Relaxed structures from a DFT study of the CsCl-type NiAl(110) / 3.4 N atoms per nm² / CsCl-type NiAl(110) junction

They can include metastable forms and reference structures, such as a clean host or a free molecule. Learned potentials proposed many of the starting structures, and made any amorphous part.

The stack (Al49N2Ni49), relaxed in r2SCAN under constraints:
100
Lattice="7.0148 0 0 2.3382 8.267 0 0 0 32" pbc="T T F"
Ni 3.507 0 6.5
Al 5.846 0.827 6.5
Ni 1.169 1.653 6.5
Al 3.507 2.48 6.5
Ni 5.846 3.307 6.5
Al 1.169 4.133 6.5
Ni 3.507 4.96 6.5
Al 5.846 5.787 6.5
Ni 8.184 6.614 6.5
Al 3.507 7.44 6.5
Ni 0 0 8.525
Al 2.338 0.827 8.525
Ni 4.676 1.653 8.525
Al 7.015 2.48 8.525
Ni 2.338 3.307 8.525
Al 4.676 4.133 8.525
Ni 7.015 4.96 8.525
Al 2.338 5.787 8.525
Ni 4.676 6.614 8.525
Al 7.015 7.44 8.525
Al 5.847 0.823 10.534
Ni 5.839 3.294 10.528
Al 8.182 4.131 10.545
Ni 3.511 4.962 10.534
Al 5.856 5.781 10.516
Ni 8.179 6.61 10.527
Al 3.499 7.441 10.548
Ni 3.499 0.001 10.599
Ni 1.185 1.635 10.577
Al 3.508 2.474 10.552
Al 7.019 2.511 12.522
Al 2.348 5.794 12.542
Ni 4.682 6.538 12.498
Ni 6.996 0.015 12.565
Ni 4.723 1.675 12.571
Ni 2.366 3.318 12.567
Al 4.681 4.124 12.551
Ni 6.991 5.001 12.572
Al 7.019 7.44 12.576
Al 2.368 0.791 12.659
Ni 5.806 3.27 14.538
Al 8.142 4.18 14.543
Ni 8.28 6.622 14.527
N 2.459 0.715 14.594
Ni 0.846 1.765 14.617
Al 3.437 2.392 14.628
Ni 3.558 4.955 14.564
Al 3.617 7.439 14.565
Al 5.704 0.696 14.685
Al 5.909 5.863 14.658
Al 2.67 0.535 16.493
N 3.523 2.253 16.564
Ni 1.968 3.357 16.614
Al 4.548 3.898 16.62
Ni 6.862 4.752 16.645
Al 2.191 5.752 16.609
Ni 7.027 7.28 16.593
Ni 2.415 8.178 16.586
Al 6.815 2.333 16.67
Ni 4.59 6.365 16.665
Al 5.705 0.595 18.506
Al 3.44 2.268 18.516
Ni 1.074 1.452 18.588
Ni 3.406 4.804 18.635
Al 5.765 5.609 18.639
Al 3.407 7.27 18.633
Ni 5.77 3.145 18.728
Al 8.068 3.98 18.686
Ni 8.085 6.432 18.689
Ni 5.732 8.013 18.69
Al 2.24 0.643 20.634
Ni 4.596 1.469 20.574
Ni 2.27 3.099 20.6
Ni 9.241 8.082 20.646
Al 6.939 2.27 20.653
Al 4.567 3.954 20.658
Ni 6.901 4.756 20.676
Al 2.24 5.596 20.661
Ni 4.583 6.44 20.661
Al 6.923 7.253 20.672
Al 5.752 0.634 22.665
Ni 1.075 1.461 22.665
Al 3.414 2.287 22.665
Ni 5.752 3.114 22.665
Al 8.09 3.941 22.665
Ni 3.414 4.768 22.665
Al 5.752 5.594 22.665
Ni 8.09 6.421 22.665
Al 3.414 7.248 22.665
Ni 5.752 8.074 22.665
Al 2.245 0.634 24.69
Ni 4.583 1.461 24.69
Al 6.921 2.287 24.69
Ni 2.245 3.114 24.69
Al 4.583 3.941 24.69
Ni 6.921 4.768 24.69
Al 2.245 5.594 24.69
Ni 4.583 6.421 24.69
Al 6.921 7.248 24.69
Ni 9.259 8.074 24.69

The stack (Al49N2Ni49), relaxed in r2SCAN under constraints:
100
Lattice="7.0148 0 0 2.3382 8.267 0 0 0 32" pbc="T T F"
Ni 3.507 0 6.5
Al 5.846 0.827 6.5
Ni 1.169 1.653 6.5
Al 3.507 2.48 6.5
Ni 5.846 3.307 6.5
Al 1.169 4.133 6.5
Ni 3.507 4.96 6.5
Al 5.846 5.787 6.5
Ni 8.184 6.614 6.5
Al 3.507 7.44 6.5
Ni 0 0 8.525
Al 2.338 0.827 8.525
Ni 4.676 1.653 8.525
Al 7.015 2.48 8.525
Ni 2.338 3.307 8.525
Al 4.676 4.133 8.525
Ni 7.015 4.96 8.525
Al 2.338 5.787 8.525
Ni 4.676 6.614 8.525
Al 7.015 7.44 8.525
Al 5.889 0.812 10.525
Al 3.512 2.504 10.508
Ni 5.863 3.283 10.532
Ni 3.496 5.008 10.532
Al 5.853 5.787 10.539
Ni 5.834 8.253 10.541
Ni 1.231 1.663 10.565
Al 8.182 4.157 10.562
Ni 8.154 6.64 10.596
Al 3.491 7.461 10.558
Ni 4.817 1.813 12.381
Al 4.681 4.183 12.514
Ni 4.639 6.572 12.514
Al 7.097 2.505 12.561
Ni 2.392 3.311 12.564
Al 2.321 5.792 12.576
Ni 0.015 0.031 12.675
Al 2.376 0.785 12.653
Ni 6.991 5.031 12.652
Al 6.974 7.504 12.657
N 3.978 0.738 13.732
Ni 5.914 3.474 14.434
Al 3.452 2.354 14.64
Al 1.202 4.051 14.593
Ni 3.519 4.907 14.567
Ni 8.247 6.486 14.632
Al 3.502 7.355 14.601
Ni 1.014 1.56 14.673
Al 5.871 5.909 14.689
Al 5.471 0.572 14.914
N 5.068 2.272 15.687
Al 2.337 0.547 16.643
Al 6.748 2.27 16.648
Ni 2.076 3.033 16.628
Al 4.54 3.854 16.643
Ni 6.917 4.763 16.647
Al 2.216 5.573 16.647
Ni 4.553 6.349 16.644
Ni 2.342 8.019 16.612
Ni 6.905 7.261 16.663
Al 5.636 0.533 18.532
Ni 0.954 1.388 18.602
Al 3.343 2.207 18.637
Ni 3.39 4.655 18.621
Al 5.738 5.561 18.637
Al 8.038 3.886 18.669
Ni 8.07 6.346 18.68
Al 3.371 7.17 18.667
Ni 5.682 8.004 18.697
Ni 5.712 3.09 18.752
Ni 4.538 1.4 20.642
Al 2.179 0.579 20.666
Al 6.878 2.209 20.68
Ni 2.195 3.049 20.688
Al 4.519 3.891 20.691
Ni 6.861 4.695 20.691
Al 2.203 5.528 20.668
Ni 4.549 6.376 20.682
Al 6.878 7.186 20.679
Ni 9.188 8.01 20.653
Al 5.701 0.573 22.692
Ni 1.025 1.4 22.692
Al 3.363 2.226 22.692
Ni 5.701 3.053 22.692
Al 8.039 3.88 22.692
Ni 3.363 4.706 22.692
Al 5.701 5.533 22.692
Ni 8.039 6.36 22.692
Al 3.363 7.187 22.692
Ni 5.701 8.013 22.692
Al 2.194 0.573 24.717
Ni 4.532 1.4 24.717
Al 6.87 2.226 24.717
Ni 2.194 3.053 24.717
Al 4.532 3.88 24.717
Ni 6.87 4.706 24.717
Al 2.194 5.533 24.717
Ni 4.532 6.36 24.717
Al 6.87 7.187 24.717
Ni 9.209 8.013 24.717

The stack (Al50N2Ni50), relaxed in r2SCAN under constraints:
102
Lattice="7.0148 0 0 2.3382 8.267 0 0 0 32" pbc="T T F"
Ni 3.507 0 6.5
Al 5.846 0.827 6.5
Ni 1.169 1.653 6.5
Al 3.507 2.48 6.5
Ni 5.846 3.307 6.5
Al 1.169 4.133 6.5
Ni 3.507 4.96 6.5
Al 5.846 5.787 6.5
Ni 8.184 6.614 6.5
Al 3.507 7.44 6.5
Ni 0 0 8.525
Al 2.338 0.827 8.525
Ni 4.676 1.653 8.525
Al 7.015 2.48 8.525
Ni 2.338 3.307 8.525
Al 4.676 4.133 8.525
Ni 7.015 4.96 8.525
Al 2.338 5.787 8.525
Ni 4.676 6.614 8.525
Al 7.015 7.44 8.525
Ni 3.497 0 10.533
Al 5.858 0.839 10.548
Ni 3.501 4.955 10.528
Al 5.839 5.785 10.545
Ni 8.175 6.628 10.509
Al 3.502 7.451 10.533
Ni 1.195 1.677 10.575
Al 3.528 2.477 10.553
Ni 5.87 3.308 10.562
Al 8.18 4.138 10.56
Al 4.71 4.101 12.538
Al 2.298 5.79 12.505
Al 6.97 7.466 12.537
Ni 0.018 0.005 12.56
Al 2.356 0.837 12.604
Ni 4.728 1.622 12.61
Al 7.05 2.481 12.611
Ni 2.376 3.299 12.592
Ni 6.962 4.983 12.618
Ni 4.631 6.632 12.555
Ni 3.417 4.803 14.371
Ni 7.983 6.492 14.423
Al 3.579 2.489 14.645
Al 8.174 4.131 14.628
Al 5.766 5.816 14.646
Al 3.552 7.494 14.64
Ni 3.546 0.09 14.666
Al 5.931 0.851 14.664
Ni 1.254 1.706 14.672
Ni 5.911 3.303 14.675
N 4.107 5.945 15.705
N 8.943 7.534 15.68
Ni 4.801 1.909 16.71
Al 7.132 2.723 16.741
Ni 2.443 3.506 16.713
Al 4.78 4.361 16.721
Ni 7.165 5.122 16.72
Al 2.482 5.985 16.746
Al 7.284 7.663 16.74
Al 2.537 1.081 16.758
Ni 0.279 0.409 17.015
Ni 5.066 6.987 16.962
Ni 3.75 0.229 18.767
Al 6.001 1.112 18.847
Ni 1.321 1.913 18.794
Al 3.662 2.731 18.775
Ni 5.984 3.59 18.775
Al 1.34 4.375 18.782
Ni 3.678 5.208 18.825
Al 6.08 6.013 18.848
Ni 8.419 6.847 18.831
Al 3.737 7.689 18.881
Al 2.532 1.075 20.825
Ni 4.842 1.905 20.824
Al 7.184 2.736 20.833
Ni 2.503 3.536 20.81
Al 4.854 4.375 20.837
Al 7.212 7.695 20.841
Ni 0.196 0.258 20.858
Ni 7.215 5.213 20.852
Al 2.533 6.029 20.852
Ni 4.875 6.852 20.877
Ni 3.698 0.254 22.861
Al 6.037 1.081 22.861
Ni 1.36 1.907 22.861
Al 3.698 2.734 22.861
Ni 6.037 3.561 22.861
Al 1.36 4.388 22.861
Ni 3.698 5.214 22.861
Al 6.037 6.041 22.861
Ni 8.375 6.868 22.861
Al 3.698 7.694 22.861
Ni 0.191 0.254 24.886
Al 2.529 1.081 24.886
Ni 4.867 1.907 24.886
Al 7.206 2.734 24.886
Ni 2.529 3.561 24.886
Al 4.867 4.388 24.886
Ni 7.206 5.214 24.886
Al 2.529 6.041 24.886
Ni 4.867 6.868 24.886
Al 7.206 7.694 24.886

The stack (Al49N2Ni49), relaxed in r2SCAN under constraints:
100
Lattice="7.0148 0 0 2.3382 8.267 0 0 0 32" pbc="T T F"
Ni 3.507 0 6.5
Al 5.846 0.827 6.5
Ni 1.169 1.653 6.5
Al 3.507 2.48 6.5
Ni 5.846 3.307 6.5
Al 1.169 4.133 6.5
Ni 3.507 4.96 6.5
Al 5.846 5.787 6.5
Ni 8.184 6.614 6.5
Al 3.507 7.44 6.5
Ni 0 0 8.525
Al 2.338 0.827 8.525
Ni 4.676 1.653 8.525
Al 7.015 2.48 8.525
Ni 2.338 3.307 8.525
Al 4.676 4.133 8.525
Ni 7.015 4.96 8.525
Al 2.338 5.787 8.525
Ni 4.676 6.614 8.525
Al 7.015 7.44 8.525
Al 5.853 0.825 10.529
Ni 1.177 1.67 10.522
Al 3.513 2.478 10.537
Al 8.176 4.143 10.54
Al 5.858 5.778 10.547
Al 3.504 7.44 10.518
Ni 5.848 8.253 10.533
Ni 5.829 3.323 10.566
Ni 3.513 4.946 10.609
Ni 8.196 6.608 10.556
Al 2.351 0.832 12.53
Ni 4.678 1.644 12.533
Al 7.015 2.459 12.522
Ni 2.307 3.28 12.528
Ni 4.696 6.663 12.497
Ni 2.356 8.241 12.544
Ni 7.024 4.969 12.608
Al 2.352 5.786 12.615
Al 7.015 7.449 12.555
Al 4.646 4.157 12.698
Ni 1.235 1.667 14.503
Ni 3.507 0.037 14.595
Al 5.913 0.811 14.571
Al 3.586 2.51 14.566
Ni 6.085 3.155 14.611
Al 1.256 4.141 14.621
Al 5.696 5.775 14.564
Ni 8.127 6.644 14.572
Al 3.514 7.451 14.567
N 4.45 4.221 14.705
N 1.565 4.214 16.497
Ni 0.143 0.129 16.599
Al 2.436 1.08 16.625
Ni 4.917 1.766 16.612
Al 4.785 4.227 16.599
Ni 6.958 5.251 16.564
Al 2.458 5.926 16.614
Al 7.126 7.618 16.625
Ni 7.371 2.675 16.659
Ni 4.797 6.786 16.655
Al 1.377 4.214 18.456
Ni 3.674 0.191 18.624
Al 6.071 1.029 18.605
Al 3.704 2.638 18.595
Ni 6.008 3.507 18.624
Ni 3.715 5.151 18.649
Ni 8.356 6.783 18.647
Al 6.016 5.982 18.655
Al 3.669 7.607 18.653
Ni 1.385 1.761 18.752
Ni 4.863 1.813 20.643
Al 7.191 2.658 20.646
Ni 2.519 3.489 20.583
Al 4.872 4.294 20.648
Ni 7.229 5.118 20.596
Al 2.523 5.955 20.644
Al 7.198 7.612 20.647
Ni 0.18 0.177 20.663
Al 2.538 0.988 20.677
Ni 4.857 6.769 20.659
Ni 3.699 0.168 22.661
Al 6.037 0.995 22.661
Ni 1.361 1.822 22.661
Al 3.699 2.648 22.661
Ni 6.037 3.475 22.661
Al 1.361 4.302 22.661
Ni 3.699 5.128 22.661
Al 6.037 5.955 22.661
Ni 8.375 6.782 22.661
Al 3.699 7.609 22.661
Ni 0.192 0.168 24.686
Al 2.53 0.995 24.686
Ni 4.868 1.822 24.686
Al 7.206 2.648 24.686
Ni 2.53 3.475 24.686
Al 4.868 4.302 24.686
Ni 7.206 5.128 24.686
Al 2.53 5.955 24.686
Ni 4.868 6.782 24.686
Al 7.206 7.609 24.686

The stack (Al49N2Ni49), relaxed in r2SCAN under constraints:
100
Lattice="7.0148 0 0 2.3382 8.267 0 0 0 32" pbc="T T F"
Ni 3.507 0 6.5
Al 5.846 0.827 6.5
Ni 1.169 1.653 6.5
Al 3.507 2.48 6.5
Ni 5.846 3.307 6.5
Al 1.169 4.133 6.5
Ni 3.507 4.96 6.5
Al 5.846 5.787 6.5
Ni 8.184 6.614 6.5
Al 3.507 7.44 6.5
Ni 0 0 8.525
Al 2.338 0.827 8.525
Ni 4.676 1.653 8.525
Al 7.015 2.48 8.525
Ni 2.338 3.307 8.525
Al 4.676 4.133 8.525
Ni 7.015 4.96 8.525
Al 2.338 5.787 8.525
Ni 4.676 6.614 8.525
Al 7.015 7.44 8.525
Al 5.877 0.817 10.516
Al 3.492 2.5 10.53
Ni 5.844 3.289 10.538
Ni 3.509 4.981 10.543
Al 5.859 5.782 10.537
Al 3.509 7.444 10.534
Ni 1.217 1.649 10.554
Al 8.185 4.151 10.558
Ni 8.169 6.653 10.589
Ni 5.835 8.251 10.561
Ni 4.806 1.808 12.393
Al 7.058 2.524 12.536
Ni 4.653 6.561 12.511
Ni 2.325 3.325 12.627
Al 4.696 4.16 12.563
Ni 7.028 5.027 12.62
Al 2.337 5.784 12.559
Ni 2.378 8.251 12.582
Al 2.394 0.803 12.673
Al 6.967 7.494 12.674
N 4 0.741 13.79
Ni 0.968 1.608 14.517
Ni 3.534 4.963 14.547
Al 5.76 0.726 14.583
Al 3.477 2.412 14.619
Ni 5.856 3.319 14.579
Al 5.833 5.798 14.601
Ni 8.258 6.468 14.617
Al 3.54 7.421 14.591
Al 1.171 4.026 14.711
N 3.427 2.353 16.518
Al 2.187 0.92 16.63
Ni 7.205 2.53 16.631
Al 4.582 3.988 16.602
Ni 6.919 4.959 16.603
Al 2.328 5.691 16.639
Ni 4.641 6.577 16.637
Al 7.001 7.374 16.626
Ni 2.344 8.198 16.596
Ni 5.115 1.511 16.708
Al 3.458 2.398 18.509
Al 1.13 3.973 18.521
Ni 8.152 6.444 18.644
Ni 5.793 8.161 18.635
Al 5.854 0.669 18.714
Ni 1.114 1.509 18.736
Ni 5.817 3.206 18.66
Ni 3.499 4.9 18.68
Al 5.812 5.678 18.654
Al 3.471 7.337 18.661
Ni 4.616 1.542 20.633
Ni 2.306 3.189 20.593
Ni 6.993 4.821 20.648
Al 2.313 0.703 20.666
Al 6.972 2.367 20.684
Al 4.648 4.008 20.655
Al 2.298 5.661 20.669
Ni 4.638 6.478 20.676
Al 6.981 7.315 20.656
Ni 2.317 8.15 20.693
Al 5.815 0.703 22.676
Ni 1.139 1.53 22.676
Al 3.477 2.357 22.676
Ni 5.815 3.183 22.676
Al 1.139 4.01 22.676
Ni 3.477 4.837 22.676
Al 5.815 5.663 22.676
Ni 8.154 6.49 22.676
Al 3.477 7.317 22.676
Ni 5.815 8.144 22.676
Al 2.308 0.703 24.701
Ni 4.646 1.53 24.701
Al 6.984 2.357 24.701
Ni 2.308 3.183 24.701
Al 4.646 4.01 24.701
Ni 6.984 4.837 24.701
Al 2.308 5.663 24.701
Ni 4.646 6.49 24.701
Al 6.984 7.317 24.701
Ni 2.308 8.144 24.701

The stack (Al49N2Ni49), relaxed in r2SCAN under constraints:
100
Lattice="7.0148 0 0 2.3382 8.267 0 0 0 32" pbc="T T F"
Ni 3.507 0 6.5
Al 5.846 0.827 6.5
Ni 1.169 1.653 6.5
Al 3.507 2.48 6.5
Ni 5.846 3.307 6.5
Al 1.169 4.133 6.5
Ni 3.507 4.96 6.5
Al 5.846 5.787 6.5
Ni 8.184 6.614 6.5
Al 3.507 7.44 6.5
Ni 0 0 8.525
Al 2.338 0.827 8.525
Ni 4.676 1.653 8.525
Al 7.015 2.48 8.525
Ni 2.338 3.307 8.525
Al 4.676 4.133 8.525
Ni 7.015 4.96 8.525
Al 2.338 5.787 8.525
Ni 4.676 6.614 8.525
Al 7.015 7.44 8.525
Al 5.854 0.807 10.525
Al 3.499 2.478 10.527
Ni 5.838 3.277 10.517
Ni 3.5 4.976 10.532
Al 5.853 5.771 10.531
Ni 8.17 6.606 10.54
Ni 1.191 1.634 10.578
Al 8.173 4.132 10.556
Al 3.484 7.445 10.558
Ni 5.823 8.257 10.585
Ni 4.709 1.668 12.48
Al 7.028 2.493 12.527
Al 4.66 4.128 12.524
Ni 4.654 6.552 12.504
Ni 6.971 0.027 12.613
Ni 2.385 3.292 12.556
Ni 6.975 4.98 12.628
Al 2.32 5.785 12.554
Al 6.998 7.433 12.583
Al 2.373 0.775 12.698
Ni 5.871 3.384 14.446
Al 3.374 2.384 14.599
Al 8.163 4.132 14.584
Ni 3.504 4.953 14.564
Ni 8.244 6.601 14.569
Al 3.592 7.429 14.576
N 2.523 0.669 14.682
Al 5.616 0.672 14.728
Ni 0.861 1.722 14.659
Al 5.88 5.873 14.678
N 4.91 2.167 15.678
Al 2.368 0.518 16.582
Al 6.632 2.249 16.647
Al 4.437 3.805 16.622
Al 2.121 5.606 16.622
Ni 6.908 7.222 16.617
Ni 2.319 8.014 16.585
Ni 1.967 3.127 16.66
Ni 6.795 4.725 16.684
Ni 4.5 6.29 16.664
Al 5.579 0.506 18.518
Ni 0.923 1.356 18.533
Al 3.27 2.186 18.609
Ni 3.289 4.65 18.609
Al 5.648 5.528 18.649
Al 3.295 7.147 18.646
Ni 5.622 7.966 18.646
Ni 5.622 3.061 18.731
Al 7.944 3.862 18.683
Ni 7.983 6.324 18.678
Al 2.1 0.54 20.637
Ni 4.46 1.363 20.615
Ni 9.107 7.971 20.637
Al 6.799 2.163 20.651
Ni 2.113 3.006 20.661
Al 4.429 3.851 20.676
Ni 6.769 4.654 20.683
Al 2.112 5.491 20.661
Ni 4.457 6.34 20.662
Al 6.789 7.151 20.666
Al 5.606 0.522 22.676
Ni 0.93 1.348 22.676
Al 3.268 2.175 22.676
Ni 5.606 3.002 22.676
Al 7.944 3.828 22.676
Ni 3.268 4.655 22.676
Al 5.606 5.482 22.676
Ni 7.944 6.309 22.676
Al 3.268 7.135 22.676
Ni 5.606 7.962 22.676
Al 2.099 0.522 24.701
Ni 4.437 1.348 24.701
Al 6.775 2.175 24.701
Ni 2.099 3.002 24.701
Al 4.437 3.828 24.701
Ni 6.775 4.655 24.701
Al 2.099 5.482 24.701
Ni 4.437 6.309 24.701
Al 6.775 7.135 24.701
Ni 9.114 7.962 24.701

The stack (Al49N2Ni49), relaxed in r2SCAN under constraints:
100
Lattice="7.0148 0 0 2.3382 8.267 0 0 0 32" pbc="T T F"
Ni 3.507 0 6.5
Al 5.846 0.827 6.5
Ni 1.169 1.653 6.5
Al 3.507 2.48 6.5
Ni 5.846 3.307 6.5
Al 1.169 4.133 6.5
Ni 3.507 4.96 6.5
Al 5.846 5.787 6.5
Ni 8.184 6.614 6.5
Al 3.507 7.44 6.5
Ni 0 0 8.525
Al 2.338 0.827 8.525
Ni 4.676 1.653 8.525
Al 7.015 2.48 8.525
Ni 2.338 3.307 8.525
Al 4.676 4.133 8.525
Ni 7.015 4.96 8.525
Al 2.338 5.787 8.525
Ni 4.676 6.614 8.525
Al 7.015 7.44 8.525
Ni 3.488 0.003 10.512
Al 5.848 0.816 10.545
Ni 1.17 1.646 10.544
Al 3.508 2.477 10.531
Ni 5.863 3.293 10.513
Al 5.834 5.786 10.542
Al 8.181 4.128 10.557
Ni 3.484 4.967 10.567
Ni 8.196 6.597 10.559
Al 3.505 7.431 10.579
Al 4.724 4.08 12.478
Al 6.972 7.459 12.483
Ni 7.011 0.01 12.614
Al 2.319 0.804 12.564
Ni 4.66 1.629 12.56
Al 7.01 2.486 12.554
Ni 2.336 3.267 12.56
Ni 7.001 4.965 12.564
Ni 4.681 6.596 12.644
Al 2.335 5.772 12.654
Ni 3.757 4.596 14.483
Ni 7.786 6.73 14.534
Ni 5.809 8.212 14.547
Al 5.808 0.838 14.629
Ni 1.143 1.679 14.559
Al 3.491 2.343 14.648
Ni 5.857 3.256 14.582
Al 1.2 4.15 14.617
N 2.366 5.791 14.705
Al 3.421 7.422 14.732
Al 5.75 5.682 14.79
Al 6.907 2.46 16.645
Al 2.582 5.67 16.636
N 3.466 7.357 16.623
Al 2.192 0.656 16.656
Ni 4.553 1.516 16.663
Ni 2.252 3.132 16.668
Ni 4.677 4.055 16.687
Ni 7.114 4.934 16.678
Al 6.972 7.391 16.685
Al 5.724 5.651 18.526
Al 3.462 7.357 18.527
Al 5.84 0.74 18.622
Al 3.501 2.419 18.641
Ni 1.159 1.62 18.721
Ni 5.832 3.192 18.708
Al 8.148 4.048 18.674
Ni 8.083 6.483 18.687
Ni 5.858 8.216 18.724
Ni 3.434 4.825 18.755
Ni 4.644 6.532 20.587
Ni 2.323 8.167 20.596
Al 2.308 0.737 20.682
Ni 4.646 1.553 20.677
Al 6.977 2.388 20.697
Ni 2.309 3.218 20.686
Al 4.649 4.042 20.694
Ni 6.957 4.883 20.668
Al 2.295 5.704 20.682
Al 6.983 7.344 20.689
Al 5.807 0.731 22.689
Ni 1.131 1.557 22.689
Al 3.469 2.384 22.689
Ni 5.807 3.211 22.689
Al 8.145 4.038 22.689
Ni 3.469 4.864 22.689
Al 5.807 5.691 22.689
Ni 8.145 6.518 22.689
Al 3.469 7.344 22.689
Ni 5.807 8.171 22.689
Al 2.3 0.731 24.714
Ni 4.638 1.557 24.714
Al 6.976 2.384 24.714
Ni 2.3 3.211 24.714
Al 4.638 4.038 24.714
Ni 6.976 4.864 24.714
Al 2.3 5.691 24.714
Ni 4.638 6.518 24.714
Al 6.976 7.344 24.714
Ni 9.314 8.171 24.714

The stack (Al49N2Ni49), relaxed in r2SCAN under constraints:
100
Lattice="7.0148 0 0 2.3382 8.267 0 0 0 32" pbc="T T F"
Ni 3.507 0 6.5
Al 5.846 0.827 6.5
Ni 1.169 1.653 6.5
Al 3.507 2.48 6.5
Ni 5.846 3.307 6.5
Al 1.169 4.133 6.5
Ni 3.507 4.96 6.5
Al 5.846 5.787 6.5
Ni 8.184 6.614 6.5
Al 3.507 7.44 6.5
Ni 0 0 8.525
Al 2.338 0.827 8.525
Ni 4.676 1.653 8.525
Al 7.015 2.48 8.525
Ni 2.338 3.307 8.525
Al 4.676 4.133 8.525
Ni 7.015 4.96 8.525
Al 2.338 5.787 8.525
Ni 4.676 6.614 8.525
Al 7.015 7.44 8.525
Ni 1.16 1.673 10.526
Al 3.525 2.484 10.535
Al 1.177 4.152 10.538
Ni 3.515 4.955 10.526
Al 3.506 7.461 10.509
Al 5.838 0.854 10.553
Ni 5.855 3.355 10.586
Al 5.882 5.791 10.551
Ni 8.236 6.627 10.563
Ni 5.846 8.262 10.553
Ni 4.764 6.824 12.418
Ni 7 0.017 12.517
Ni 2.309 3.256 12.464
Al 2.337 0.875 12.581
Ni 4.679 1.75 12.626
Al 7.037 2.456 12.596
Al 4.665 4.17 12.639
Ni 7.107 4.916 12.636
Al 2.397 5.798 12.643
Al 7.042 7.479 12.552
N 4.019 5.654 13.694
Ni 7.925 6.568 14.548
Al 5.853 0.696 14.61
Ni 1.16 1.475 14.612
Al 3.486 2.458 14.628
Ni 5.95 3.142 14.645
Al 5.702 5.716 14.626
Ni 5.821 8.258 14.613
Al 1.2 4.045 14.678
Al 3.052 5.968 15.321
N 2.934 4.065 15.53
Al 2.286 0.618 16.639
Al 4.531 4.008 16.634
Ni 6.828 4.775 16.631
Al 7.02 7.268 16.645
Ni 2.338 7.947 16.561
Ni 4.65 1.48 16.654
Al 6.94 2.247 16.655
Ni 4.762 6.511 16.821
Ni 2.15 3.012 16.879
Al 5.828 0.617 18.649
Ni 5.741 3.116 18.646
Ni 1.122 1.488 18.676
Al 3.463 2.276 18.719
Al 8.092 3.981 18.712
Ni 3.459 4.768 18.74
Al 5.811 5.59 18.732
Ni 8.156 6.401 18.653
Al 3.452 7.244 18.672
Ni 5.838 8.072 18.694
Al 2.301 0.652 20.706
Ni 4.632 1.445 20.698
Al 6.963 2.308 20.698
Ni 2.295 3.148 20.738
Al 4.635 3.947 20.714
Ni 6.97 4.782 20.744
Al 2.295 5.628 20.71
Ni 4.641 6.442 20.732
Al 7.002 7.254 20.7
Ni 2.324 8.119 20.689
Al 5.812 0.656 22.731
Ni 1.135 1.483 22.731
Al 3.473 2.309 22.731
Ni 5.812 3.136 22.731
Al 1.135 3.963 22.731
Ni 3.473 4.789 22.731
Al 5.812 5.616 22.731
Ni 8.15 6.443 22.731
Al 3.473 7.27 22.731
Ni 5.812 8.096 22.731
Al 2.304 0.656 24.756
Ni 4.643 1.483 24.756
Al 6.981 2.309 24.756
Ni 2.304 3.136 24.756
Al 4.643 3.963 24.756
Ni 6.981 4.789 24.756
Al 2.304 5.616 24.756
Ni 4.643 6.443 24.756
Al 6.981 7.27 24.756
Ni 2.304 8.096 24.756

The stack (Al50N2Ni50), relaxed in r2SCAN under constraints:
102
Lattice="7.0148 0 0 2.3382 8.267 0 0 0 32" pbc="T T F"
Ni 3.507 0 6.5
Al 5.846 0.827 6.5
Ni 1.169 1.653 6.5
Al 3.507 2.48 6.5
Ni 5.846 3.307 6.5
Al 1.169 4.133 6.5
Ni 3.507 4.96 6.5
Al 5.846 5.787 6.5
Ni 8.184 6.614 6.5
Al 3.507 7.44 6.5
Ni 0 0 8.525
Al 2.338 0.827 8.525
Ni 4.676 1.653 8.525
Al 7.015 2.48 8.525
Ni 2.338 3.307 8.525
Al 4.676 4.133 8.525
Ni 7.015 4.96 8.525
Al 2.338 5.787 8.525
Ni 4.676 6.614 8.525
Al 7.015 7.44 8.525
Al 5.864 0.816 10.546
Ni 1.166 1.687 10.517
Al 3.507 2.497 10.537
Ni 8.192 6.587 10.541
Al 3.5 7.454 10.547
Ni 5.85 8.258 10.518
Ni 5.83 3.278 10.551
Al 8.18 4.144 10.567
Ni 3.512 4.988 10.559
Al 5.854 5.774 10.553
Al 2.315 0.886 12.486
Ni 4.678 1.634 12.536
Al 7.088 7.42 12.515
Ni 0.055 0.042 12.64
Al 7.04 2.504 12.57
Ni 2.369 3.348 12.604
Al 4.673 4.166 12.565
Ni 7.024 4.991 12.65
Al 2.354 5.812 12.621
Ni 4.669 6.636 12.56
Ni 3.576 0.118 14.251
Ni 5.979 3.554 14.481
Al 5.874 0.832 14.633
Ni 1.225 1.654 14.646
Al 3.56 2.493 14.638
Al 1.222 4.149 14.67
Ni 3.489 4.948 14.664
Al 5.825 5.886 14.677
Ni 8.217 6.637 14.719
Al 3.518 7.425 14.694
N 5.221 2.31 15.687
N 5.221 7.478 15.739
Al 6.925 2.362 16.731
Ni 2.226 3.15 16.706
Al 4.617 3.901 16.749
Al 2.229 0.689 16.792
Ni 6.953 4.839 16.762
Al 2.205 5.638 16.756
Al 6.883 7.294 16.788
Ni 9.217 8.134 16.779
Ni 4.463 6.233 16.944
Ni 4.528 1.403 17.174
Ni 1.034 1.479 18.785
Al 8.088 3.975 18.805
Ni 3.419 4.796 18.776
Ni 8.074 6.439 18.822
Al 5.789 0.634 18.939
Al 3.354 2.367 18.91
Ni 5.774 3.152 18.866
Al 5.77 5.621 18.86
Al 3.403 7.284 18.855
Ni 5.764 8.153 18.89
Al 2.24 0.704 20.88
Ni 4.592 1.529 20.907
Al 6.942 2.333 20.878
Ni 2.25 3.199 20.885
Al 4.588 4.013 20.872
Ni 6.931 4.799 20.867
Al 2.262 5.643 20.858
Ni 4.612 6.509 20.874
Al 6.936 7.29 20.889
Ni 9.276 8.1 20.908
Al 5.765 0.692 22.9
Ni 1.089 1.519 22.9
Al 3.427 2.346 22.9
Ni 5.765 3.173 22.9
Al 8.104 3.999 22.9
Ni 3.427 4.826 22.9
Al 5.765 5.653 22.9
Ni 8.104 6.479 22.9
Al 3.427 7.306 22.9
Ni 5.765 8.133 22.9
Al 2.258 0.692 24.925
Ni 4.596 1.519 24.925
Al 6.935 2.346 24.925
Ni 2.258 3.173 24.925
Al 4.596 3.999 24.925
Ni 6.935 4.826 24.925
Al 2.258 5.653 24.925
Ni 4.596 6.479 24.925
Al 6.935 7.306 24.925
Ni 9.273 8.133 24.925
